Relaxed structures: Ca5As4P4

Films of Ca5As4P4 with (010) faces were cut to different thicknesses. Each has the bulk's composition, and bare surfaces. Indices refer to the conventional cell of the ordered crystal (C2/m). The in-plane lattice was held at the bulk's, and all atoms relaxed.

Ca5As4P4 (C2/m), relaxed in r2SCAN+D3(BJ) (our DFT code):
{"group": "C2/m", "cell": {"a": 6.986, "b": 12.103, "c": 7.564, "beta": 108.34}, "sites": [["As", "8j", 0.2355, 0.3431, 0.7406], ["Ca", "2a", 0, 0, 0], ["Ca", "4g", 0, 0.3288, 0], ["Ca", "4h", 0, 0.1616, 0.5], ["P", "4i", 0.046, 0.5, 0.6611], ["P", "4i", 0.2222, 0.5, 0.2587]]}

Ca5As4P4 (C2/m), relaxed in LDA (CP2K):
{"group": "C2/m", "cell": {"a": 6.905, "b": 11.977, "c": 7.475, "beta": 108.27}, "sites": [["As", "8j", 0.2374, 0.3415, 0.7413], ["Ca", "2a", 0, 0, 0], ["Ca", "4g", 0, 0.3281, 0], ["Ca", "4h", 0, 0.1621, 0.5], ["P", "4i", 0.0455, 0.5, 0.6619], ["P", "4i", 0.2252, 0.5, 0.2572]]}

The (010) surface of Ca5As4P4 (C2/m), 6.0 Å film, relaxed in HSE06 (our DFT code):
13
Lattice="7.6436 -0.0001 0 -2.2243 6.6841 0 0 0 17.1152" pbc="T T F"
As 5.173 1.568 6.595
As 0.247 5.116 6.595
Ca 0 0 6.67
Ca 2.71 3.342 6.758
P 4.875 0.418 8.558
P 1.556 1.434 8.558
Ca -1.112 3.342 8.558
P 3.863 5.25 8.558
P 0.544 6.266 8.558
Ca 0 0 10.445
Ca 2.71 3.342 10.357
As 5.173 1.568 10.52
As 0.247 5.116 10.52

The (010) surface of Ca5As4P4 (C2/m), 6.0 Å film, relaxed in PBEsol (Quantum ESPRESSO):
13
Lattice="7.5385 -0.0006 0 -2.1942 6.613 0 0 0 17.1152" pbc="T T F"
As 5.106 1.567 6.583
As 0.238 5.045 6.583
Ca 0 0 6.683
Ca 2.672 3.306 6.764
P 4.831 0.428 8.558
P 1.508 1.444 8.558
Ca -1.097 3.306 8.558
P 3.836 5.169 8.558
P 0.514 6.184 8.558
Ca 0 0 10.432
Ca 2.672 3.306 10.351
As 5.106 1.567 10.532
As 0.238 5.045 10.532

The (010) surface of Ca5As4P4 (C2/m), 6.0 Å film, relaxed in r2SCAN (our DFT code):
13
Lattice="7.6247 0.0002 0 -2.2185 6.68 0 0 0 17.1152" pbc="T T F"
As 5.165 1.574 6.596
As 0.241 5.106 6.596
Ca 0 0 6.669
Ca 2.703 3.34 6.755
P 4.879 0.424 8.558
P 1.539 1.444 8.558
Ca -1.109 3.34 8.558
P 3.867 5.236 8.558
P 0.527 6.256 8.558
Ca 0 0 10.446
Ca 2.703 3.34 10.36
As 5.165 1.574 10.519
As 0.241 5.106 10.519

The (010) surface of Ca5As4P4 (C2/m), 6.0 Å film, relaxed in r2SCAN+D3(BJ) (our DFT code):
13
Lattice="7.5672 0.0032 0 -2.1992 6.6267 0 0 0 17.1152" pbc="T T F"
As 5.124 1.566 6.592
As 0.244 5.064 6.592
Ca 0 0 6.663
Ca 2.684 3.315 6.75
P 4.846 0.424 8.558
P 1.517 1.443 8.558
Ca -1.1 3.313 8.558
P 3.851 5.187 8.558
P 0.522 6.206 8.558
Ca 2.684 3.315 10.366
Ca 0 0 10.453
As 5.124 1.566 10.523
As 0.244 5.064 10.523

The (010) surface of Ca5As4P4 (C2/m), 6.0 Å film, relaxed in LDA (CP2K):
13
Lattice="7.4761 0.0084 0 -2.1682 6.555 0 0 0 17.1152" pbc="T T F"
As 5.07 1.566 6.598
As 0.238 4.997 6.598
Ca 0 0 6.665
Ca 2.654 3.282 6.762
P 4.79 0.432 8.558
P 1.486 1.434 8.558
Ca -1.084 3.277 8.558
P 3.822 5.13 8.558
P 0.518 6.132 8.558
Ca 0 0 10.45
Ca 2.654 3.282 10.353
As 5.07 1.566 10.517
As 0.238 4.997 10.517

The (010) surface of Ca5As4P4 (C2/m), 12.1 Å film, relaxed in HSE06 (our DFT code):
26
Lattice="7.6436 -0.0001 0 -2.2243 6.6841 0 0 0 23.1525" pbc="T T F"
As 5.175 1.544 6.517
As 0.244 5.14 6.517
Ca 0 0 6.679
Ca 2.71 3.342 6.837
P 4.903 0.362 8.446
Ca -1.112 3.342 8.437
P 0.516 6.322 8.446
P 1.526 1.443 8.579
P 3.893 5.241 8.579
As 5.13 1.588 10.375
As 0.289 5.096 10.375
Ca 2.71 3.342 10.589
Ca 0 0 10.666
Ca -1.112 3.342 12.487
Ca 3.822 0 12.563
As 1.401 1.754 12.777
As 4.018 4.93 12.777
P 5.006 1.899 14.573
P 0.414 4.785 14.573
Ca 0 0 14.715
P 1.628 2.98 14.707
P 3.791 3.704 14.707
Ca 3.822 0 16.315
Ca -1.112 3.342 16.473
As 1.357 1.798 16.636
As 4.063 4.886 16.636

The (010) surface of Ca5As4P4 (C2/m), 12.1 Å film, relaxed in PBEsol (Quantum ESPRESSO):
26
Lattice="7.5385 -0.0006 0 -2.1942 6.613 0 0 0 23.1525" pbc="T T F"
As 5.11 1.543 6.53
As 0.234 5.07 6.53
Ca 0 0 6.717
Ca 2.672 3.306 6.868
P 4.86 0.363 8.466
Ca -1.097 3.306 8.472
P 0.484 6.25 8.466
P 1.476 1.456 8.61
P 3.869 5.157 8.61
As 5.061 1.59 10.413
As 0.284 5.023 10.413
Ca 2.672 3.306 10.591
Ca 0 0 10.676
Ca -1.097 3.306 12.476
Ca 3.769 0 12.561
As 1.381 1.716 12.74
As 3.963 4.896 12.74
P 4.966 1.85 14.543
P 0.379 4.762 14.543
Ca 0 0 14.681
P 1.581 2.943 14.686
P 3.763 3.669 14.686
Ca 3.769 0 16.285
Ca -1.097 3.306 16.435
As 1.331 1.763 16.622
As 4.013 4.849 16.622

The (010) surface of Ca5As4P4 (C2/m), 12.1 Å film, relaxed in r2SCAN (our DFT code):
26
Lattice="7.6247 0.0002 0 -2.2185 6.68 0 0 0 23.1525" pbc="T T F"
As 5.169 1.553 6.523
As 0.238 5.127 6.523
Ca 0 0 6.676
Ca 2.703 3.34 6.832
P 4.907 0.366 8.447
Ca -1.109 3.34 8.448
P 0.499 6.314 8.447
P 1.51 1.451 8.576
P 3.896 5.229 8.576
As 5.123 1.592 10.386
As 0.283 5.088 10.386
Ca 2.703 3.34 10.59
Ca 0 0 10.669
Ca -1.109 3.34 12.483
Ca 3.812 0 12.563
As 1.393 1.748 12.766
As 4.014 4.932 12.766
P 5.006 1.889 14.577
P 0.401 4.791 14.577
Ca 0 0 14.704
P 1.608 2.974 14.705
P 3.798 3.706 14.705
Ca 3.812 0 16.321
Ca -1.109 3.34 16.477
As 1.347 1.787 16.629
As 4.059 4.893 16.629

The (010) surface of Ca5As4P4 (C2/m), 12.1 Å film, relaxed in r2SCAN+D3(BJ) (our DFT code):
26
Lattice="7.5672 0.0032 0 -2.1992 6.6267 0 0 0 23.1525" pbc="T T F"
As 5.127 1.544 6.535
As 0.241 5.086 6.535
Ca 0 0 6.688
Ca 2.684 3.315 6.842
P 4.874 0.365 8.462
Ca -1.1 3.313 8.463
P 0.494 6.265 8.462
P 1.489 1.45 8.596
P 3.879 5.179 8.596
As 5.084 1.587 10.398
As 0.284 5.043 10.398
Ca 2.684 3.315 10.593
Ca 0 0 10.683
Ca -1.1 3.313 12.469
Ca 3.784 0.002 12.56
As 1.383 1.73 12.755
As 3.985 4.9 12.755
P 4.979 1.866 14.557
P 0.389 4.764 14.557
Ca 0 0 14.689
P 1.593 2.951 14.69
P 3.775 3.679 14.69
Ca 3.784 0.002 16.311
Ca -1.1 3.313 16.464
As 1.341 1.773 16.618
As 4.027 4.857 16.618

The (010) surface of Ca5As4P4 (C2/m), 12.1 Å film, relaxed in LDA (CP2K):
26
Lattice="7.4761 0.0084 0 -2.1682 6.555 0 0 0 23.1525" pbc="T T F"
As 5.073 1.542 6.578
As 0.234 5.021 6.578
Ca 0 0 6.726
Ca 2.654 3.282 6.887
P 4.821 0.366 8.498
Ca -1.084 3.277 8.503
P 0.487 6.198 8.498
P 1.455 1.449 8.635
P 3.853 5.114 8.635
As 5.026 1.588 10.431
As 0.282 4.976 10.431
Ca 2.654 3.282 10.608
Ca 0 0 10.702
Ca 3.738 0.004 12.545
Ca -1.084 3.277 12.45
As 1.366 1.698 12.721
As 3.941 4.865 12.721
P 4.937 1.837 14.518
P 0.371 4.727 14.518
Ca 0 0 14.649
P 1.571 2.92 14.654
P 3.737 3.643 14.654
Ca 3.738 0.004 16.265
Ca -1.084 3.277 16.426
As 1.319 1.744 16.574
As 3.989 4.819 16.574

The (010) surface of Ca5As4P4 (C2/m), 18.1 Å film, relaxed in HSE06 (our DFT code):
39
Lattice="7.6436 -0.0001 0 -2.2243 6.6841 0 0 0 29.1897" pbc="T T F"
As 5.178 1.553 6.496
As 0.241 5.13 6.496
Ca 0 0 6.634
Ca 2.71 3.342 6.785
P 4.902 0.364 8.42
Ca -1.112 3.342 8.428
P 0.518 6.319 8.42
P 1.527 1.444 8.527
P 3.892 5.24 8.527
As 5.125 1.573 10.363
As 0.294 5.111 10.363
Ca 2.71 3.342 10.522
Ca 0 0 10.595
Ca -1.112 3.342 12.498
Ca 3.822 0 12.607
As 1.396 1.772 12.704
As 4.024 4.912 12.704
Ca 0 0 14.595
P 5.027 1.872 14.595
P 1.599 3.041 14.595
P 3.821 3.643 14.595
P 0.392 4.812 14.595
As 1.396 1.772 16.485
As 4.024 4.912 16.485
Ca 3.822 0 16.583
Ca -1.112 3.342 16.692
Ca 0 0 18.595
Ca 2.71 3.342 18.668
As 5.125 1.573 18.827
As 0.294 5.111 18.827
P 1.527 1.444 20.663
P 3.892 5.24 20.663
P 4.902 0.364 20.769
Ca -1.112 3.342 20.761
P 0.518 6.319 20.769
Ca 2.71 3.342 22.404
Ca 0 0 22.556
As 5.178 1.553 22.694
As 0.241 5.13 22.694

The (010) surface of Ca5As4P4 (C2/m), 18.1 Å film, relaxed in PBEsol (Quantum ESPRESSO):
39
Lattice="7.5385 -0.0006 0 -2.1942 6.613 0 0 0 29.1897" pbc="T T F"
As 5.114 1.553 6.541
As 0.231 5.059 6.541
Ca 0 0 6.702
Ca 2.672 3.306 6.845
P 4.858 0.366 8.472
Ca -1.097 3.306 8.496
P 0.486 6.247 8.472
P 1.477 1.457 8.586
P 3.867 5.155 8.586
As 5.055 1.572 10.433
As 0.29 5.04 10.433
Ca 0 0 10.636
Ca 2.672 3.306 10.554
Ca -1.097 3.306 12.513
Ca 3.769 0 12.631
As 1.374 1.735 12.692
As 3.97 4.878 12.692
Ca 0 0 14.595
P 4.99 1.82 14.595
P 1.55 3.011 14.595
P 3.794 3.601 14.595
P 0.354 4.792 14.595
As 1.374 1.735 16.498
As 3.97 4.878 16.498
Ca 3.769 0 16.558
Ca -1.097 3.306 16.677
Ca 0 0 18.554
Ca 2.672 3.306 18.636
As 5.055 1.572 18.757
As 0.29 5.04 18.757
P 1.477 1.457 20.604
P 3.867 5.155 20.604
P 4.858 0.366 20.717
Ca -1.097 3.306 20.694
P 0.486 6.247 20.717
Ca 2.672 3.306 22.345
Ca 0 0 22.488
As 5.114 1.553 22.649
As 0.231 5.059 22.649

The (010) surface of Ca5As4P4 (C2/m), 18.1 Å film, relaxed in r2SCAN (our DFT code):
39
Lattice="7.6247 0.0002 0 -2.2185 6.68 0 0 0 29.1897" pbc="T T F"
As 5.171 1.562 6.504
As 0.235 5.119 6.504
Ca 0 0 6.635
Ca 2.703 3.34 6.785
P 4.906 0.368 8.424
Ca -1.109 3.34 8.44
P 0.501 6.312 8.424
P 1.511 1.452 8.529
P 3.895 5.228 8.529
As 5.118 1.578 10.375
As 0.288 5.102 10.375
Ca 2.703 3.34 10.529
Ca 0 0 10.604
Ca -1.109 3.34 12.492
Ca 3.812 0 12.605
As 1.386 1.764 12.699
As 4.02 4.917 12.699
Ca 0 0 14.595
P 5.026 1.865 14.595
P 1.577 3.037 14.595
P 3.829 3.643 14.595
P 0.38 4.815 14.595
As 1.386 1.764 16.491
As 4.02 4.917 16.491
Ca 3.812 0 16.585
Ca -1.109 3.34 16.697
Ca 0 0 18.586
Ca 2.703 3.34 18.661
As 5.118 1.578 18.815
As 0.288 5.102 18.815
P 1.511 1.452 20.661
Ca -1.109 3.34 20.75
P 3.895 5.228 20.661
P 4.906 0.368 20.765
P 0.501 6.312 20.765
Ca 2.703 3.34 22.405
Ca 0 0 22.554
As 5.171 1.562 22.685
As 0.235 5.119 22.685

The (010) surface of Ca5As4P4 (C2/m), 18.1 Å film, relaxed in r2SCAN+D3(BJ) (our DFT code):
39
Lattice="7.5672 0.0032 0 -2.1992 6.6267 0 0 0 29.1897" pbc="T T F"
As 5.13 1.553 6.538
As 0.238 5.077 6.538
Ca 0 0 6.668
Ca 2.684 3.315 6.815
P 4.873 0.368 8.461
Ca -1.1 3.313 8.477
P 0.495 6.262 8.461
P 1.49 1.452 8.568
P 3.878 5.178 8.568
As 5.079 1.572 10.408
As 0.289 5.058 10.408
Ca 0 0 10.638
Ca 2.684 3.315 10.551
Ca -1.1 3.313 12.498
Ca 3.784 0.002 12.62
As 1.378 1.747 12.704
As 3.99 4.883 12.704
Ca 0 0 14.595
P 5 1.841 14.595
P 1.563 3.014 14.595
P 3.805 3.616 14.595
P 0.368 4.789 14.595
As 1.378 1.747 16.486
As 3.99 4.883 16.486
Ca 3.784 0.002 16.57
Ca -1.1 3.313 16.692
Ca 0 0 18.551
Ca 2.684 3.315 18.639
As 5.079 1.572 18.781
As 0.289 5.058 18.781
P 1.49 1.452 20.622
P 3.878 5.178 20.622
P 4.873 0.368 20.729
Ca -1.1 3.313 20.712
P 0.495 6.262 20.729
Ca 2.684 3.315 22.375
Ca 0 0 22.522
As 5.13 1.553 22.652
As 0.238 5.077 22.652

The (010) surface of Ca5As4P4 (C2/m), 18.1 Å film, relaxed in LDA (CP2K):
39
Lattice="7.4761 0.0084 0 -2.1682 6.555 0 0 0 29.1897" pbc="T T F"
As 5.077 1.552 6.615
As 0.231 5.011 6.615
Ca 0 0 6.738
Ca 2.654 3.282 6.892
P 4.82 0.369 8.53
P 0.488 6.194 8.53
P 1.457 1.45 8.639
Ca -1.084 3.277 8.552
P 3.851 5.113 8.639
As 5.02 1.572 10.476
As 0.288 4.991 10.476
Ca 2.654 3.282 10.6
Ca 0 0 10.69
Ca -1.084 3.277 12.513
Ca 3.738 0.004 12.638
As 1.361 1.716 12.706
As 3.947 4.848 12.706
Ca 0 0 14.595
P 4.959 1.805 14.595
P 1.539 2.988 14.595
P 3.769 3.575 14.595
P 0.349 4.758 14.595
As 1.361 1.716 16.484
As 3.947 4.848 16.484
Ca 3.738 0.004 16.552
Ca -1.084 3.277 16.677
Ca 0 0 18.5
Ca 2.654 3.282 18.59
As 5.02 1.572 18.713
As 0.288 4.991 18.713
P 1.457 1.45 20.551
Ca -1.084 3.277 20.638
P 3.851 5.113 20.551
P 4.82 0.369 20.66
P 0.488 6.194 20.66
Ca 2.654 3.282 22.297
Ca 0 0 22.452
As 5.077 1.552 22.575
As 0.231 5.011 22.575
